Relaxed point defects in BaZn2As2O8 (R-3)

Each is one defect in a periodic cell, named by the atoms that it adds and removes. Nearby atoms may have rearranged, and its site needn't be the most stable one. Unless it was free, the lattice is the bulk crystal's, which may come from another functional.

One O vacancy (As14Ba7O55Zn14), relaxed in r2SCAN:
90
Lattice="-2.5084 -7.241 7.8213 -7.5251 -1.4482 -7.8213 0 0 -23.4638" pbc="T T T"
O -5.867 -1.508 -28.647
O -6.656 -2.944 -26.232
O -4.262 -1.451 -26.17
As -5.06 -2.867 -25.629
O -5.169 -2.805 -23.967
Ba -7.53 -4.497 -23.471
O -2.524 -1.464 -23.003
As -2.509 -1.459 -21.339
O -8.417 -5.736 -20.81
O -5.877 -4.428 -20.81
O -3.271 -2.881 -20.78
O -0.881 -1.406 -20.826
O -5.917 -1.381 -20.75
Zn -7.523 -7.23 -19.696
Zn -5.048 -2.872 -19.714
Zn -7.542 -4.311 -19.472
Zn -2.507 -4.329 -19.469
Zn 0 0 -19.519
O -9.172 -7.189 -18.411
O -6.638 -5.833 -18.374
O -4.254 -4.348 -18.385
O -6.649 -2.828 -18.321
O -1.634 -2.824 -18.348
O -4.098 -1.498 -18.293
As -5.012 -5.781 -17.852
As -2.461 -1.425 -17.808
O -5.006 -5.789 -16.187
O -2.353 -1.362 -16.145
Ba -5.031 -2.875 -15.701
Ba -7.391 -7.169 -15.65
O -7.513 -4.339 -15.181
O -2.514 -4.323 -15.182
As 0 0 -13.673
As -7.523 -4.336 -13.517
As -2.518 -4.338 -13.518
O -5.874 -7.318 -12.989
O -8.277 -5.772 -12.988
O -3.285 -5.775 -13.004
O -5.9 -4.285 -12.979
O -3.368 -2.968 -12.959
O -5.782 -1.439 -12.988
O -0.746 -1.426 -12.928
Zn -5.027 -5.797 -11.875
Zn -2.472 -1.434 -11.893
Zn -7.545 -7.273 -11.651
Zn -5.004 -2.905 -11.648
O -4.238 -7.245 -10.589
O -6.68 -5.728 -10.553
O -6.768 -2.914 -10.558
O -4.147 -1.383 -10.564
O -9.277 -7.241 -10.5
O -4.137 -4.414 -10.527
O -1.756 -2.943 -10.472
As -2.512 -4.397 -9.987
As -7.538 -4.346 -10.031
As 0 0 -9.994
O -7.533 -4.337 -8.365
O -2.511 -4.522 -8.324
O 0 0 -8.328
Ba -2.482 -1.446 -7.879
Ba -5.146 -5.712 -7.828
O -7.536 -7.234 -7.36
O -4.995 -2.902 -7.361
As -7.533 -7.243 -5.695
As -5.007 -2.892 -5.697
O -5.913 -7.178 -5.167
O -8.39 -5.864 -5.158
O -5.776 -4.324 -5.168
O -0.863 -1.514 -5.166
O -3.37 -5.882 -5.107
O -3.395 -2.841 -5.137
Zn -7.516 -4.352 -4.053
Zn -2.514 -4.384 -4.071
Zn 0 0 -4.067
Zn -4.979 -5.795 -3.83
Zn -2.522 -1.455 -3.827
O -9.143 -7.3 -2.737
O -4.141 -7.31 -2.678
O -6.749 -5.817 -2.731
O -4.179 -4.248 -2.65
O -1.632 -2.959 -2.743
As -7.517 -7.251 -2.21
O -7.527 -7.252 -0.544
Ba -2.52 -4.368 -0.058
Ba 0 0 -0.037
O -5.018 -5.806 0.461
As -5.011 -5.799 2.126
O -5.777 -7.23 2.664
O -3.388 -5.737 2.655
O -4.157 -7.164 5.084
